Relaxed point defects in Sr2TeSe (R-3m)

Each is one defect in a periodic cell, named by the atoms that it adds and removes. Nearby atoms may have rearranged, and its site needn't be the most stable one. Unless it was free, the lattice is the bulk crystal's, which may come from another functional.

One Se vacancy (Se11Sr24Te12, charge +2), relaxed in r2SCAN+rVV10:
47
Lattice="-9.1156 2.6315 -7.4678 -2.2789 -9.2101 -7.4678 -11.3946 1.3157 7.4678" pbc="T T T"
Se -11.393 -3.95 -11.207
Sr -6.874 -6.565 -9.457
Sr -9.127 -2.665 -9.458
Sr -13.641 -2.623 -9.452
Sr -11.389 -6.571 -9.434
Te -18.267 -5.248 -7.541
Te -11.372 -1.219 -7.525
Te -13.639 -5.269 -7.4
Te -9.16 -5.282 -7.383
Te -4.65 -5.234 -7.419
Te -6.859 -1.406 -7.419
Te -15.861 -1.26 -7.415
Sr -8.911 -8.011 -5.613
Sr -11.397 -3.705 -5.613
Sr -4.523 -7.9 -5.487
Sr -20.515 -3.947 -5.509
Sr -15.964 -3.943 -5.505
Sr -13.624 0.033 -5.451
Sr -9.107 0.04 -5.486
Sr -6.871 -3.966 -5.415
Se -15.921 -6.554 -3.771
Se -18.254 -2.641 -3.753
Se -6.868 -6.598 -3.703
Se -13.659 -2.655 -3.739
Se -9.15 -2.646 -3.705
Se -4.559 -2.628 -3.739
Se -15.969 1.346 -3.739
Se -11.372 1.333 -3.722
Se -6.841 1.324 -3.738
Sr -2.245 -1.292 -2.061
Sr -16.001 -1.342 -2.025
Sr -11.392 -1.302 -1.97
Sr -6.816 -1.287 -1.983
Sr -13.664 2.632 -1.969
Sr -13.88 -5.139 -1.862
Sr -18.229 2.4 -1.864
Sr -8.916 -5.145 -1.833
Te -13.631 -7.867 -0.089
Te -11.404 -3.979 -0.074
Te -13.767 -0.049 -0.06
Te -4.468 -0.023 -0.058
Te -9.107 0.037 0.065
Sr -11.598 1.202 1.822
Sr -13.695 -2.653 1.974
Sr -9.121 -2.638 1.962
Sr -15.985 1.315 1.975
Se -11.361 -1.295 3.697

One Se vacancy (Se11Sr24Te12, charge +1, atomic moments summing to 0.2 μB), relaxed in r2SCAN+rVV10:
47
Lattice="-9.1156 2.6315 -7.4678 -2.2789 -9.2101 -7.4678 -11.3946 1.3157 7.4678" pbc="T T T"
Se -11.394 -3.946 -11.206
Sr -6.858 -6.57 -9.453
Sr -9.121 -2.649 -9.454
Sr -11.39 -6.572 -9.443
Sr -13.655 -2.626 -9.45
Te -18.251 -5.253 -7.506
Te -4.592 -5.255 -7.455
Te -15.919 -1.292 -7.456
Te -11.383 -1.277 -7.487
Te -6.85 -1.343 -7.457
Te -13.661 -5.266 -7.438
Te -9.133 -5.269 -7.426
Sr -9.029 -7.944 -5.536
Sr -4.537 -7.897 -5.49
Sr -20.515 -3.946 -5.5
Sr -15.962 -3.943 -5.5
Sr -6.847 -3.949 -5.462
Sr -11.398 -3.841 -5.538
Sr -13.655 0.014 -5.473
Sr -9.111 0.024 -5.49
Se -15.944 -6.565 -3.753
Se -6.846 -6.586 -3.723
Se -18.243 -2.634 -3.744
Se -13.669 -2.639 -3.738
Se -9.129 -2.631 -3.724
Se -4.558 -2.628 -3.738
Se -15.959 1.329 -3.739
Se -11.384 1.325 -3.732
Se -6.839 1.321 -3.738
Sr -15.973 -1.324 -2.002
Sr -11.393 -1.306 -1.977
Sr -6.825 -1.297 -1.983
Sr -2.269 -1.306 -2.013
Sr -13.667 2.633 -1.976
Sr -13.761 -5.207 -1.939
Sr -9.026 -5.208 -1.925
Sr -18.23 2.533 -1.94
Te -13.654 -7.881 -0.047
Te -11.396 -3.961 -0.037
Te -13.71 -0.016 -0.021
Te -9.114 0.019 0.028
Te -4.523 -0.003 -0.017
Sr -11.486 1.266 1.916
Sr -13.685 -2.643 1.974
Sr -9.119 -2.635 1.968
Sr -15.972 1.316 1.974
Se -11.382 -1.31 3.716

One Te vacancy (Se12Sr24Te11, charge +2), relaxed in r2SCAN+rVV10:
47
Lattice="-9.1156 2.6315 -7.4678 -2.2789 -9.2101 -7.4678 -11.3946 1.3157 7.4678" pbc="T T T"
Se -11.396 -3.98 -11.241
Sr -11.396 -6.584 -9.439
Sr -6.823 -6.585 -9.441
Sr -13.672 -2.622 -9.422
Sr -9.113 -2.621 -9.44
Te -18.332 -5.279 -7.456
Te -13.676 -5.253 -7.472
Te -9.113 -5.266 -7.488
Te -11.333 -1.231 -7.482
Sr -9.109 -7.889 -5.521
Sr -6.851 -3.96 -5.516
Sr -15.959 -3.944 -5.52
Sr -11.382 -3.949 -5.521
Sr -13.655 0.009 -5.514
Sr -4.685 -7.823 -5.351
Sr -20.38 -3.876 -5.338
Sr -9.114 -0.151 -5.35
Se -4.596 -2.658 -3.774
Se -13.665 -2.597 -3.772
Se -15.915 1.301 -3.771
Se -11.362 1.331 -3.772
Se -6.863 1.326 -3.775
Se -15.922 -6.593 -3.7
Se -11.423 -6.599 -3.702
Se -6.87 -6.569 -3.702
Se -9.12 -2.671 -3.702
Se -18.189 -2.611 -3.7
Sr -13.671 -5.116 -2.125
Sr -2.405 -1.392 -2.137
Sr -18.1 2.555 -2.124
Sr -9.13 -5.277 -1.959
Sr -15.935 -1.309 -1.96
Sr -11.403 -1.32 -1.953
Sr -6.825 -1.323 -1.955
Sr -13.677 2.622 -1.952
Te -15.908 -4.022 -0.005
Te -11.453 -4.037 0.008
Te -6.835 -3.948 -0.003
Te -13.674 -0.004 0.011
Te -9.109 -0.016 -0.004
Te -4.453 0.009 -0.018
Te -18.271 0.071 -0.002
Sr -9.114 -2.645 1.948
Sr -13.672 -2.646 1.965
Sr -15.961 1.316 1.967
Sr -11.39 1.315 1.965
Se -11.389 -1.288 3.768

One Te vacancy (Se12Sr24Te11, charge +1, atomic moments summing to 0.2 μB), relaxed in r2SCAN+rVV10:
47
Lattice="-9.1156 2.6315 -7.4678 -2.2789 -9.2101 -7.4678 -11.3946 1.3157 7.4678" pbc="T T T"
Se -11.392 -3.966 -11.223
Sr -11.396 -6.583 -9.439
Sr -6.833 -6.582 -9.447
Sr -13.669 -2.628 -9.441
Sr -9.112 -2.631 -9.446
Te -18.282 -5.268 -7.468
Te -13.676 -5.255 -7.471
Te -9.112 -5.264 -7.471
Te -11.365 -1.272 -7.473
Sr -9.11 -7.898 -5.502
Sr -4.578 -7.881 -5.453
Sr -15.956 -3.949 -5.502
Sr -11.391 -3.946 -5.502
Sr -6.832 -3.948 -5.499
Sr -13.676 -0.005 -5.49
Sr -9.111 -0.03 -5.452
Sr -20.485 -3.936 -5.448
Se -11.381 1.32 -3.755
Se -6.849 1.322 -3.755
Se -15.936 -6.59 -3.72
Se -11.405 -6.588 -3.719
Se -6.829 -6.585 -3.74
Se -18.235 -2.637 -3.738
Se -13.672 -2.641 -3.735
Se -9.113 -2.627 -3.74
Se -4.55 -2.631 -3.737
Se -15.956 1.317 -3.735
Sr -9.11 -5.264 -1.984
Sr -13.674 -5.238 -2.022
Sr -15.953 -1.32 -1.975
Sr -11.395 -1.322 -1.972
Sr -6.828 -1.319 -1.973
Sr -2.3 -1.331 -2.027
Sr -18.207 2.613 -2.022
Sr -13.675 2.63 -1.972
Te -15.931 -3.985 -0.004
Te -11.42 -3.994 0
Te -6.835 -3.949 -0.003
Te -18.247 0.032 -0.001
Te -13.676 -0.003 -0.003
Te -9.109 -0.013 -0.005
Te -4.504 -0.001 -0.006
Sr -13.673 -2.636 1.972
Sr -9.116 -2.639 1.967
Sr -15.953 1.314 1.974
Sr -11.389 1.315 1.964
Se -11.394 -1.302 3.748

One Sr vacancy (Se12Sr23Te12, charge -2), relaxed in r2SCAN+rVV10:
47
Lattice="-9.1156 2.6315 -7.4678 -2.2789 -9.2101 -7.4678 -11.3946 1.3157 7.4678" pbc="T T T"
Se -11.385 -3.819 -11.276
Sr -6.91 -6.592 -9.438
Sr -13.617 -2.688 -9.441
Sr -9.161 -2.694 -9.438
Te -18.242 -5.258 -7.485
Te -13.67 -5.263 -7.451
Te -4.561 -5.286 -7.476
Te -11.376 -1.296 -7.453
Te -6.852 -1.313 -7.476
Te -9.105 -5.261 -7.439
Sr -9.132 -7.886 -5.533
Sr -15.941 -3.963 -5.507
Sr -11.393 -3.972 -5.534
Sr -6.836 -3.951 -5.494
Sr -13.695 -0.016 -5.496
Sr -4.498 -7.925 -5.396
Sr -20.558 -3.978 -5.412
Sr -9.109 0.061 -5.397
Se -11.508 1.247 -3.81
Se -6.718 1.254 -3.808
Se -15.942 -6.587 -3.727
Se -11.389 -6.579 -3.72
Se -6.827 -6.581 -3.731
Se -18.234 -2.637 -3.736
Se -13.677 -2.641 -3.72
Se -9.11 -2.627 -3.731
Se -4.551 -2.631 -3.722
Se -15.959 1.311 -3.719
Sr -13.677 -5.26 -1.983
Sr -9.105 -5.26 -1.988
Sr -15.964 -1.327 -1.979
Sr -11.349 -1.255 -1.985
Sr -2.276 -1.318 -1.984
Sr -6.855 -1.242 -1.972
Sr -18.229 2.621 -1.984
Sr -13.595 2.636 -1.986
Te -11.391 -3.963 -0.015
Te -6.834 -3.949 -0.027
Te -13.672 -0.001 -0.022
Te -9.112 -0.002 0.021
Te -4.527 0.002 0.015
Sr -11.361 1.333 1.933
Sr -13.672 -2.62 1.963
Sr -9.12 -2.619 1.962
Sr -15.94 1.307 1.963
Se -11.394 -1.307 3.74
Te -11.392 1.314 7.464

One Sr vacancy (Se12Sr23Te12, charge -1, atomic moments summing to 0.6 μB), relaxed in r2SCAN+rVV10:
47
Lattice="-9.1156 2.6315 -7.4678 -2.2789 -9.2101 -7.4678 -11.3946 1.3157 7.4678" pbc="T T T"
Se -11.388 -3.823 -11.278
Sr -6.894 -6.617 -9.48
Sr -9.175 -2.668 -9.48
Sr -13.616 -2.673 -9.449
Te -18.219 -5.274 -7.484
Te -13.629 -5.27 -7.467
Te -9.161 -5.294 -7.471
Te -4.6 -5.285 -7.471
Te -11.368 -1.305 -7.454
Te -6.873 -1.349 -7.471
Sr -9.109 -7.915 -5.48
Sr -15.937 -3.954 -5.501
Sr -11.407 -3.938 -5.483
Sr -6.829 -3.948 -5.451
Sr -13.69 -0.014 -5.499
Sr -4.495 -7.932 -5.394
Sr -20.552 -3.976 -5.415
Sr -9.114 0.068 -5.394
Se -11.505 1.249 -3.811
Se -6.722 1.254 -3.81
Se -15.933 -6.587 -3.735
Se -11.387 -6.578 -3.722
Se -6.828 -6.578 -3.728
Se -18.233 -2.635 -3.735
Se -13.687 -2.64 -3.716
Se -9.108 -2.63 -3.73
Se -4.552 -2.632 -3.727
Se -15.962 1.303 -3.715
Sr -13.68 -5.26 -1.98
Sr -9.111 -5.264 -1.978
Sr -15.965 -1.327 -1.98
Sr -2.276 -1.317 -1.979
Sr -11.363 -1.249 -2.005
Sr -6.84 -1.25 -1.982
Sr -18.23 2.619 -1.98
Sr -13.597 2.621 -2.003
Te -13.666 -7.893 -0.005
Te -11.393 -3.935 -0.014
Te -6.833 -3.947 -0.027
Te -13.666 -0.001 -0.019
Te -9.098 0.043 0
Te -4.533 0.013 0.014
Sr -13.674 -2.617 1.967
Sr -9.11 -2.619 1.969
Sr -15.936 1.303 1.967
Sr -11.366 1.331 1.954
Se -11.39 -1.299 3.732

One interstitial Se atom (Se13Sr24Te12, charge -2), relaxed in r2SCAN+rVV10:
49
Lattice="-9.1156 2.6315 -7.4678 -2.2789 -9.2101 -7.4678 -11.3946 1.3157 7.4678" pbc="T T T"
Se -11.394 -3.974 -11.191
Sr -11.405 -6.59 -9.459
Sr -6.847 -6.54 -9.429
Sr -13.711 -2.675 -9.426
Sr -9.085 -2.665 -9.426
Te -13.684 -5.288 -7.479
Te -9.165 -5.295 -7.461
Te -22.736 -5.233 -7.452
Te -18.187 -5.225 -7.478
Te -4.581 -5.234 -7.442
Te -11.393 -1.356 -7.448
Te -6.822 -1.353 -7.44
Te -15.947 -1.315 -7.437
Sr -9.151 -7.907 -5.492
Sr -4.549 -7.872 -5.514
Sr -11.42 -3.975 -5.492
Sr -6.893 -3.983 -5.484
Sr -20.49 -3.937 -5.487
Sr -15.94 -3.907 -5.483
Sr -13.658 0.007 -5.475
Sr -9.09 -0.005 -5.514
Se -6.869 -6.622 -3.769
Se -18.265 -2.653 -3.756
Se -13.639 -2.629 -3.797
Se -9.168 -2.639 -3.769
Se -15.933 1.341 -3.798
Se -11.328 1.353 -3.815
Se -11.371 -6.566 -3.708
Se -6.856 1.326 -3.726
Se -15.929 -6.144 -3.559
Se -4.964 -2.871 -3.557
Sr -15.988 -1.338 -2.057
Sr -11.376 -1.312 -2.054
Sr -13.66 2.645 -2.056
Sr -9.086 -5.247 -1.991
Sr -6.89 -1.33 -1.959
Sr -13.648 -5.19 -1.95
Sr -2.259 -1.309 -1.854
Sr -18.153 2.616 -1.949
Te -13.684 -0.007 -0.455
Te -11.341 -3.931 -0.01
Te -9.14 -0.004 -0.011
Te -4.588 0.02 0.019
Sr -13.666 -2.669 1.954
Sr -9.075 -2.644 1.986
Sr -15.976 1.341 1.951
Sr -11.392 1.315 1.989
Se -13.706 -0.021 2.837
Se -11.005 -1.518 3.914

One interstitial Te atom (Se12Sr24Te13, charge -2), relaxed in r2SCAN+rVV10:
49
Lattice="-9.1156 2.6315 -7.4678 -2.2789 -9.2101 -7.4678 -11.3946 1.3157 7.4678" pbc="T T T"
Se -11.38 -3.978 -11.211
Sr -11.417 -6.59 -9.471
Sr -6.83 -6.562 -9.471
Sr -9.096 -2.625 -9.477
Sr -13.713 -2.707 -9.43
Te -13.68 -5.312 -7.471
Te -9.181 -5.296 -7.516
Te -4.605 -5.263 -7.473
Te -18.159 -5.168 -7.511
Te -6.853 -1.359 -7.474
Te -22.652 -5.187 -7.395
Te -11.391 -1.391 -7.431
Te -15.915 -1.298 -7.418
Sr -9.163 -7.9 -5.488
Sr -4.556 -7.87 -5.496
Sr -11.424 -3.992 -5.488
Sr -6.958 -4.019 -5.544
Sr -20.44 -3.906 -5.474
Sr -15.908 -3.883 -5.49
Sr -13.648 0.01 -5.462
Sr -9.093 -0.016 -5.498
Se -6.872 -6.665 -3.787
Se -18.248 -2.639 -3.753
Se -13.623 -2.606 -3.79
Se -9.206 -2.625 -3.788
Se -15.898 1.34 -3.79
Se -11.326 1.352 -3.815
Se -11.354 -6.559 -3.702
Se -6.863 1.343 -3.739
Se -15.868 -6.095 -3.586
Se -5.214 -3.01 -3.531
Sr -15.976 -1.332 -2.055
Sr -11.374 -1.301 -2.055
Sr -13.646 2.632 -2.051
Sr -13.617 -5.172 -1.962
Sr -9.012 -5.21 -2.03
Sr -6.922 -1.318 -1.958
Sr -18.117 2.632 -1.959
Sr -2.187 -1.263 -1.558
Te -13.664 -0.004 -0.41
Te -11.271 -3.939 -0.05
Te -9.158 0.019 -0.007
Te -4.619 0.036 0.039
Sr -13.634 -2.81 1.823
Sr -16.095 1.436 1.843
Sr -9.034 -2.629 1.975
Sr -11.412 1.298 2.034
Te -13.902 -0.137 3.026
Se -10.926 -1.473 3.872

One interstitial Sr atom (Se12Sr25Te12, charge +2), relaxed in r2SCAN+rVV10:
49
Lattice="-9.1156 2.6315 -7.4678 -2.2789 -9.2101 -7.4678 -11.3946 1.3157 7.4678" pbc="T T T"
Se -11.388 -4.004 -11.174
Sr -11.46 -6.62 -9.442
Sr -6.877 -6.561 -9.432
Sr -13.671 -2.679 -9.417
Sr -9.118 -2.679 -9.432
Te -4.536 -5.389 -7.494
Te -22.77 -5.254 -7.468
Te -13.7 -5.293 -7.47
Te -9.195 -5.309 -7.503
Te -18.222 -5.214 -7.497
Te -11.375 -1.326 -7.498
Te -6.931 -1.241 -7.495
Sr -13.645 0.013 -5.561
Sr -4.56 -7.965 -5.467
Sr -9.136 -7.944 -5.524
Sr -20.529 -3.961 -5.502
Sr -15.923 -3.926 -5.534
Sr -11.446 -3.945 -5.523
Sr -9.175 0.028 -5.468
Sr -7.201 -4.16 -5.381
Se -11.354 -6.558 -3.752
Se -18.252 -2.647 -3.774
Se -13.659 -2.63 -3.769
Se -15.941 1.323 -3.769
Se -6.852 -6.627 -3.728
Se -15.914 -6.52 -3.696
Se -9.162 -2.625 -3.727
Se -11.43 1.292 -3.73
Se -6.879 1.345 -3.708
Se -4.546 -2.631 -3.61
Sr -15.955 -1.32 -2.309
Sr -13.605 -5.274 -2.009
Sr -9.106 -5.259 -1.972
Sr -11.385 -1.335 -2.01
Sr -6.872 -1.294 -1.951
Sr -13.683 2.645 -2.011
Sr -18.203 2.692 -2.008
Sr -2.228 -1.289 -1.945
Te -11.348 -3.967 -0.028
Te -6.821 -3.942 -0.025
Te -9.153 -0.014 -0.003
Te -4.552 0.017 -0.03
Te -13.566 0.06 -0.006
Sr -15.951 -1.319 1.05
Sr -9.081 -2.622 1.934
Sr -11.338 1.344 2.028
Sr -13.314 -2.828 2.132
Sr -15.939 1.722 2.127
Se -11.321 -1.316 3.773

One interstitial Sr atom (Se12Sr25Te12, charge +1, atomic moments summing to 0.2 μB), relaxed in r2SCAN+rVV10:
49
Lattice="-9.1156 2.6315 -7.4678 -2.2789 -9.2101 -7.4678 -11.3946 1.3157 7.4678" pbc="T T T"
Se -11.387 -4.005 -11.183
Sr -11.454 -6.619 -9.444
Sr -6.879 -6.57 -9.44
Sr -13.669 -2.673 -9.426
Sr -9.125 -2.677 -9.437
Te -4.55 -5.394 -7.509
Te -22.769 -5.253 -7.468
Te -13.696 -5.289 -7.471
Te -9.193 -5.308 -7.505
Te -18.222 -5.212 -7.497
Te -11.38 -1.323 -7.495
Te -6.945 -1.25 -7.501
Sr -13.647 0.012 -5.556
Sr -4.566 -7.956 -5.466
Sr -9.132 -7.939 -5.525
Sr -20.523 -3.958 -5.498
Sr -15.926 -3.928 -5.52
Sr -11.438 -3.943 -5.523
Sr -9.172 0.019 -5.465
Sr -7.183 -4.159 -5.385
Se -11.351 -6.558 -3.758
Se -18.257 -2.648 -3.768
Se -13.652 -2.626 -3.773
Se -15.936 1.327 -3.774
Se -6.858 -6.628 -3.718
Se -15.914 -6.527 -3.691
Se -9.162 -2.629 -3.72
Se -11.433 1.292 -3.727
Se -6.881 1.345 -3.72
Se -4.537 -2.618 -3.598
Sr -15.954 -1.317 -2.301
Sr -13.607 -5.267 -2.013
Sr -9.108 -5.258 -1.973
Sr -11.387 -1.335 -2.008
Sr -6.868 -1.294 -1.959
Sr -13.685 2.642 -2.006
Sr -18.2 2.688 -2.01
Sr -2.23 -1.29 -1.947
Te -11.349 -3.968 -0.029
Te -6.824 -3.943 -0.023
Te -9.145 -0.015 -0.001
Te -4.551 0.014 -0.027
Te -13.551 0.065 -0.001
Sr -15.949 -1.318 1.057
Sr -9.088 -2.626 1.945
Sr -11.341 1.342 2.03
Sr -13.329 -2.823 2.124
Sr -15.936 1.709 2.114
Se -11.328 -1.315 3.781

Se in place of one Sr atom (Se13Sr23Te12, charge +2), loosely relaxed in r2SCAN+rVV10:
48
Lattice="-9.1156 2.6315 -7.4678 -2.2789 -9.2101 -7.4678 -11.3946 1.3157 7.4678" pbc="T T T"
Se -11.387 -3.979 -11.134
Sr -6.803 -6.647 -9.475
Sr -13.643 -2.599 -9.484
Sr -9.148 -2.588 -9.479
Se -11.402 -6.621 -9.099
Te -13.417 -5.435 -7.717
Te -9.387 -5.434 -7.723
Te -22.774 -5.264 -7.457
Te -15.95 -1.327 -7.46
Te -18.179 -5.274 -7.446
Te -4.617 -5.293 -7.439
Te -6.884 -1.369 -7.436
Te -11.391 -1.332 -7.439
Sr -13.672 -0.011 -5.485
Sr -9.082 -7.923 -5.432
Sr -4.517 -7.927 -5.429
Sr -20.547 -3.976 -5.433
Sr -16.02 -3.914 -5.421
Sr -11.392 -3.925 -5.433
Sr -6.768 -3.921 -5.405
Sr -9.119 0.032 -5.428
Se -15.927 -6.573 -3.764
Se -11.396 -6.592 -3.761
Se -13.699 -2.673 -3.758
Se -15.989 1.296 -3.757
Se -6.851 -6.571 -3.742
Se -18.239 -2.652 -3.697
Se -9.105 -2.668 -3.742
Se -4.53 -2.622 -3.729
Se -11.35 1.331 -3.636
Se -6.883 1.337 -3.639
Sr -9.117 -5.276 -1.967
Sr -11.45 -1.341 -2.036
Sr -6.784 -1.328 -2.013
Sr -13.711 2.582 -2.03
Sr -13.668 -5.273 -1.943
Sr -15.964 -1.335 -1.929
Sr -2.256 -1.315 -1.947
Sr -18.229 2.623 -1.945
Te -9.129 0.278 -0.248
Te -11.362 -3.907 0.019
Te -13.661 0 0.002
Te -4.559 -0.009 0.03
Sr -13.674 -2.644 1.97
Sr -15.955 1.304 1.97
Sr -11.427 1.286 2.035
Sr -9.108 -2.732 2.054
Se -11.362 -1.313 3.703

Se in place of one Sr atom (Se13Sr23Te12, charge -2), loosely relaxed in r2SCAN+rVV10:
48
Lattice="-9.1156 2.6315 -7.4678 -2.2789 -9.2101 -7.4678 -11.3946 1.3157 7.4678" pbc="T T T"
Se -11.402 -3.789 -11.275
Sr -7.066 -6.603 -9.409
Sr -13.608 -2.696 -9.401
Sr -9.193 -2.663 -9.397
Te -4.614 -5.277 -7.478
Te -18.261 -5.243 -7.481
Te -2.307 -9.187 -7.444
Te -13.703 -5.261 -7.411
Te -9.137 -5.19 -7.361
Te -15.995 -1.376 -7.435
Te -11.387 -1.266 -7.395
Te -6.884 -1.285 -7.432
Sr -9.141 -7.847 -5.498
Sr -11.431 -3.944 -5.489
Sr -6.852 -3.931 -5.475
Sr -20.573 -3.772 -5.529
Sr -13.751 -0.011 -5.483
Sr -4.536 -7.9 -5.394
Sr -15.992 -3.984 -5.444
Sr -9.106 0.135 -5.241
Se -6.532 1.479 -4.199
Se -11.63 1.302 -3.828
Se -15.991 -6.587 -3.674
Se -11.429 -6.567 -3.691
Se -6.838 -6.553 -3.705
Se -9.118 -2.662 -3.711
Se -18.272 -2.602 -3.699
Se -13.712 -2.62 -3.694
Se -4.546 -2.631 -3.717
Se -16.011 1.336 -3.708
Se -8.13 1.133 -2.209
Sr -9.139 -5.266 -1.987
Sr -13.716 -5.235 -1.958
Sr -15.998 -1.305 -1.954
Sr -11.314 -1.177 -2.038
Sr -13.636 2.664 -1.974
Sr -6.811 -1.423 -1.92
Sr -2.297 -1.31 -1.934
Sr -18.263 2.639 -1.95
Te -11.406 -3.852 -0.069
Te -13.639 -0.007 -0.055
Te -4.57 0.005 0.032
Te -9.21 -0.017 0.17
Sr -15.842 1.25 1.889
Sr -13.695 -2.602 1.958
Sr -9.146 -2.642 2.027
Sr -11.443 1.378 2.017
Se -11.425 -1.29 3.762

Se in place of one Sr atom (Se13Sr23Te12, charge -4), relaxed in r2SCAN+rVV10:
48
Lattice="-9.1156 2.6315 -7.4678 -2.2789 -9.2101 -7.4678 -11.3946 1.3157 7.4678" pbc="T T T"
Sr -13.46 -5.402 -12.634
Se -11.351 -3.332 -11.222
Se -11.432 -6.603 -10.909
Sr -6.842 -6.614 -9.378
Sr -13.598 -2.64 -9.42
Sr -9.151 -2.618 -9.379
Te -4.535 -5.285 -7.422
Te -18.292 -5.244 -7.448
Te -13.703 -5.229 -7.427
Te -9.082 -5.244 -7.407
Te -11.373 -1.25 -7.379
Te -6.846 -1.28 -7.428
Sr -13.868 -0.111 -5.565
Sr -9.114 -7.891 -5.531
Sr -15.998 -3.995 -5.476
Sr -11.393 -3.946 -5.532
Sr -6.823 -3.937 -5.462
Sr -9.129 0.255 -5.171
Sr -20.751 -4.085 -5.128
Se -11.977 0.983 -3.758
Se -6.279 1.048 -3.754
Se -15.866 -6.599 -3.726
Se -11.369 -6.562 -3.737
Se -6.835 -6.567 -3.698
Se -13.736 -2.717 -3.717
Se -18.236 -2.633 -3.671
Se -9.106 -2.631 -3.699
Se -4.555 -2.628 -3.718
Se -16.06 1.306 -3.716
Sr -13.675 -5.273 -1.958
Sr -9.147 -5.279 -1.987
Sr -15.963 -1.321 -1.955
Sr -11.366 -1.309 -1.984
Sr -2.287 -1.318 -1.973
Sr -6.807 -1.242 -1.95
Sr -18.243 2.64 -1.958
Sr -13.658 2.653 -1.984
Te -13.608 0.037 -0.067
Te -11.412 -4.01 0.023
Te -6.931 -4.001 -0.045
Te -9.103 -0.038 0.045
Te -4.489 -0.01 0.091
Sr -13.655 -2.469 1.899
Sr -15.802 1.252 1.897
Sr -11.322 1.36 1.93
Sr -9.18 -2.645 1.993
Se -11.372 -1.228 3.742
Te -11.402 1.314 7.391

Se in place of one Sr atom (Se13Sr23Te12, charge +1, atomic moments summing to 0.6 μB), relaxed in r2SCAN+rVV10:
48
Lattice="-9.1156 2.6315 -7.4678 -2.2789 -9.2101 -7.4678 -11.3946 1.3157 7.4678" pbc="T T T"
Se -11.389 -3.844 -11.266
Sr -6.831 -6.673 -9.534
Sr -13.601 -2.599 -9.538
Sr -9.184 -2.598 -9.535
Se -11.39 -6.585 -8.219
Te -18.165 -5.268 -7.501
Te -13.663 -5.298 -7.538
Te -9.121 -5.277 -7.526
Te -4.637 -5.304 -7.474
Te -11.383 -1.352 -7.467
Te -6.904 -1.382 -7.476
Sr -13.683 -0.018 -5.532
Sr -9.065 -7.931 -5.427
Sr -4.496 -7.944 -5.419
Sr -20.561 -3.99 -5.433
Sr -16.026 -3.923 -5.428
Sr -11.39 -3.903 -5.426
Sr -6.769 -3.92 -5.411
Sr -9.117 0.06 -5.42
Se -15.923 -6.59 -3.761
Se -11.394 -6.591 -3.788
Se -13.718 -2.674 -3.762
Se -4.516 -2.62 -3.758
Se -11.497 1.245 -3.79
Se -16 1.28 -3.761
Se -6.733 1.25 -3.798
Se -6.827 -6.58 -3.738
Se -18.252 -2.656 -3.714
Se -9.102 -2.641 -3.737
Sr -11.459 -1.308 -2.092
Sr -6.761 -1.288 -2.07
Sr -13.688 2.553 -2.091
Sr -13.678 -5.267 -1.958
Sr -9.113 -5.274 -1.991
Sr -2.266 -1.321 -1.96
Sr -18.228 2.611 -1.959
Sr -15.976 -1.341 -1.946
Te -9.133 0.01 -0.075
Te -6.836 -3.959 -0.035
Te -11.353 -3.905 -0.029
Te -13.639 0.006 -0.037
Te -4.573 0.008 0.001
Sr -13.672 -2.64 1.917
Sr -15.949 1.302 1.915
Sr -9.12 -2.725 2.039
Sr -11.436 1.28 2.039
Se -11.38 -1.302 3.707
Te -11.378 1.314 7.452

Se in place of one Sr atom (Se13Sr23Te12, charge -1, atomic moments summing to 0.6 μB), relaxed in r2SCAN+rVV10:
48
Lattice="-9.1156 2.6315 -7.4678 -2.2789 -9.2101 -7.4678 -11.3946 1.3157 7.4678" pbc="T T T"
Te -11.412 -6.562 -14.9
Se -11.395 -3.796 -11.263
Sr -6.871 -6.521 -9.373
Sr -13.62 -2.69 -9.418
Sr -9.177 -2.671 -9.405
Te -4.553 -5.245 -7.454
Te -18.272 -5.251 -7.427
Te -13.693 -5.264 -7.43
Te -9.128 -5.254 -7.424
Te -11.397 -1.283 -7.426
Te -6.868 -1.293 -7.434
Sr -9.098 -7.828 -5.455
Sr -15.958 -3.955 -5.474
Sr -11.416 -3.972 -5.523
Sr -6.85 -3.949 -5.488
Sr -20.579 -3.831 -5.465
Sr -13.755 -0.008 -5.511
Sr -4.525 -7.885 -5.4
Sr -9.157 0.049 -5.357
Se -6.612 1.389 -3.92
Se -11.614 1.291 -3.835
Se -15.986 -6.566 -3.68
Se -11.411 -6.567 -3.69
Se -6.834 -6.559 -3.698
Se -9.124 -2.679 -3.734
Se -18.244 -2.604 -3.707
Se -13.695 -2.62 -3.712
Se -4.556 -2.616 -3.713
Se -15.998 1.345 -3.719
Se -8.574 1.177 -2.274
Sr -11.357 -1.243 -2.059
Sr -9.13 -5.267 -1.969
Sr -13.685 -5.232 -1.951
Sr -6.846 -1.358 -1.99
Sr -15.962 -1.291 -1.955
Sr -13.637 2.668 -1.956
Sr -2.292 -1.303 -1.939
Sr -18.254 2.64 -1.947
Te -6.874 -3.96 -0.006
Te -11.383 -3.877 -0.026
Te -13.623 0.011 -0.026
Te -4.599 0.023 0.002
Te -9.177 0.019 0.127
Sr -15.872 1.255 1.925
Sr -9.123 -2.668 2.035
Sr -13.672 -2.592 1.983
Sr -11.447 1.414 2.033
Se -11.393 -1.273 3.74
